Relaxed surfaces of Ca5Zn3 (I4/mcm)

Miller indices refer to the conventional cell with roughly a = 7.9 Å, c = 15.3 Å. A slab's termination, or an adsorbate's site, needn't be the most stable one. Unless it was free, the lattice is the bulk crystal's, which may come from another functional.

A (102) slab (40 Ca and 24 Zn atoms), relaxed in RPBE:
64
Lattice="7.9955 0 0 0 22.3724 0 0 0 24.7913" pbc="T T F"
Ca 2.646 2.733 7.573
Ca 5.35 13.919 7.573
Zn 3.018 6.038 7.68
Zn 4.977 17.224 7.68
Ca 7.927 5.479 8.142
Ca 1.498 8.971 8.1
Ca 0.068 16.665 8.142
Ca 6.498 20.158 8.1
Ca 6.56 1.916 8.394
Ca 1.436 13.102 8.394
Zn 3.95 11.144 8.7
Zn 4.045 22.33 8.7
Zn 4.926 4.712 8.807
Zn 3.07 15.899 8.807
Ca 5.25 8.08 8.949
Ca 2.745 19.266 8.949
Zn 0.885 3.244 10.171
Zn 7.111 14.43 10.171
Ca 6.736 11.15 10.376
Ca 1.26 22.336 10.376
Ca 2.62 6.035 10.812
Zn 7.983 8.075 10.822
Ca 5.375 17.221 10.812
Zn 0.012 19.261 10.822
Ca 3.959 2.483 10.885
Ca 4.036 13.669 10.885
Ca 2.601 10.236 11.35
Ca 5.394 21.422 11.35
Zn 7.026 1.975 11.608
Ca 6.558 5.178 11.636
Zn 0.969 13.161 11.608
Ca 1.437 16.364 11.636
Zn 3.028 0.396 13.183
Ca 5.435 8.379 13.156
Zn 4.967 11.582 13.183
Ca 2.56 19.565 13.156
Ca 1.397 3.32 13.441
Ca 6.599 14.507 13.441
Ca 0.038 11.074 13.906
Ca 7.957 22.26 13.906
Zn 4.01 5.482 13.969
Ca 1.377 7.522 13.979
Zn 3.986 16.668 13.969
Ca 6.618 18.708 13.979
Ca 5.258 2.407 14.416
Ca 2.738 13.593 14.416
Zn 3.113 10.313 14.621
Zn 4.882 21.499 14.621
Ca 6.743 5.477 15.843
Ca 1.253 16.663 15.843
Zn 7.067 8.844 15.984
Zn 0.928 20.03 15.984
Zn 0.048 2.412 16.091
Zn 7.948 13.599 16.091
Ca 2.562 0.454 16.398
Ca 5.433 11.641 16.398
Ca 4.066 8.078 16.649
Ca 3.93 19.264 16.649
Ca 2.5 4.585 16.691
Ca 5.495 15.771 16.691
Zn 0.979 7.519 17.111
Zn 7.016 18.705 17.111
Ca 1.352 10.824 17.218
Ca 6.643 22.01 17.218

A (102) slab with H added as an adsorbate (40 Ca, 1 H and 24 Zn atoms), relaxed in RPBE with the first 32 atoms held:
65
Lattice="7.9955 0 0 0 22.3724 0 0 0 24.7913" pbc="T T F"
Ca 2.646 2.733 6.323
Ca 5.35 13.919 6.323
Zn 3.018 6.038 6.43
Zn 4.977 17.224 6.43
Ca 7.927 5.479 6.892
Ca 1.498 8.971 6.85
Ca 0.068 16.665 6.892
Ca 6.498 20.158 6.85
Ca 6.56 1.916 7.144
Ca 1.436 13.102 7.144
Zn 3.95 11.144 7.45
Zn 4.045 22.33 7.45
Zn 4.926 4.712 7.557
Zn 3.07 15.899 7.557
Ca 5.25 8.08 7.699
Ca 2.745 19.266 7.699
Zn 0.885 3.244 8.921
Zn 7.111 14.43 8.921
Ca 6.736 11.15 9.126
Ca 1.26 22.336 9.126
Ca 3.959 2.483 9.635
Ca 2.62 6.035 9.562
Zn 7.983 8.075 9.572
Ca 4.036 13.669 9.635
Ca 5.375 17.221 9.562
Zn 0.012 19.261 9.572
Ca 2.601 10.236 10.1
Ca 5.394 21.422 10.1
Zn 7.026 1.975 10.358
Ca 6.558 5.178 10.386
Zn 0.969 13.161 10.358
Ca 1.437 16.364 10.386
Zn 3.029 0.381 11.928
Ca 5.43 8.378 11.911
Zn 4.96 11.585 11.926
Ca 2.591 19.527 11.952
Ca 1.393 3.317 12.188
Ca 6.584 14.521 12.229
Zn 4.003 16.582 12.543
Ca 7.951 22.246 12.644
Zn 4.007 5.468 12.69
Ca 1.375 7.527 12.728
Ca 0.026 11.08 12.654
Ca 6.627 18.655 12.776
Ca 2.701 13.6 13.131
Ca 5.257 2.401 13.161
Zn 3.109 10.326 13.368
Zn 4.86 21.453 13.404
Ca 6.729 5.49 14.585
Zn 7.057 8.875 14.739
Zn 0.947 20.064 14.732
Zn 0.044 2.427 14.835
Ca 1.444 16.681 14.843
Zn 7.945 13.659 14.885
Ca 5.417 11.704 15.14
Ca 2.56 0.467 15.15
Ca 2.496 4.606 15.426
Ca 4.061 8.121 15.417
Ca 5.275 15.895 15.462
Ca 3.904 19.227 15.56
Zn 0.971 7.544 15.855
Zn 7.053 18.744 15.872
Ca 1.348 10.863 15.965
Ca 6.651 22.025 15.967
H 3.379 17.075 16.153

A (102) slab with H added as an adsorbate (40 Ca, 1 H and 24 Zn atoms), relaxed in RPBE with the first 32 atoms held:
65
Lattice="7.9955 0 0 0 22.3724 0 0 0 24.7913" pbc="T T F"
Ca 2.646 2.733 6.323
Ca 5.35 13.919 6.323
Zn 3.018 6.038 6.43
Zn 4.977 17.224 6.43
Ca 7.927 5.479 6.892
Ca 1.498 8.971 6.85
Ca 0.068 16.665 6.892
Ca 6.498 20.158 6.85
Ca 6.56 1.916 7.144
Ca 1.436 13.102 7.144
Zn 3.95 11.144 7.45
Zn 4.045 22.33 7.45
Zn 4.926 4.712 7.557
Zn 3.07 15.899 7.557
Ca 5.25 8.08 7.699
Ca 2.745 19.266 7.699
Zn 0.885 3.244 8.921
Zn 7.111 14.43 8.921
Ca 6.736 11.15 9.126
Ca 1.26 22.336 9.126
Ca 3.959 2.483 9.635
Ca 2.62 6.035 9.562
Zn 7.983 8.075 9.572
Ca 4.036 13.669 9.635
Ca 5.375 17.221 9.562
Zn 0.012 19.261 9.572
Ca 2.601 10.236 10.1
Ca 5.394 21.422 10.1
Zn 7.026 1.975 10.358
Ca 6.558 5.178 10.386
Zn 0.969 13.161 10.358
Ca 1.437 16.364 10.386
Zn 3 0.333 11.843
Ca 5.485 8.426 11.871
Zn 4.978 11.614 11.932
Ca 2.521 19.565 11.911
Ca 6.596 14.53 12.194
Ca 1.468 3.276 12.297
Zn 4.056 5.628 12.675
Ca 1.391 7.539 12.718
Ca 0.053 11.109 12.658
Zn 3.966 16.676 12.691
Ca 6.579 18.725 12.744
Ca 7.877 22.28 12.651
Ca 5.115 2.468 13.188
Ca 2.742 13.619 13.17
Zn 3.132 10.339 13.354
Zn 4.827 21.534 13.362
H 2.986 2.708 14.155
Ca 6.774 5.506 14.574
Ca 1.243 16.699 14.591
Zn 7.099 8.872 14.728
Zn 0.888 20.087 14.738
Zn 7.952 13.635 14.844
Zn 7.847 2.441 14.878
Ca 2.513 0.612 15.055
Ca 5.449 11.661 15.149
Ca 4.094 8.076 15.34
Ca 2.539 4.555 15.405
Ca 5.471 15.815 15.432
Ca 3.886 19.346 15.43
Zn 1.007 7.531 15.855
Zn 6.981 18.745 15.863
Ca 1.379 10.842 15.958
Ca 6.597 22.045 15.978
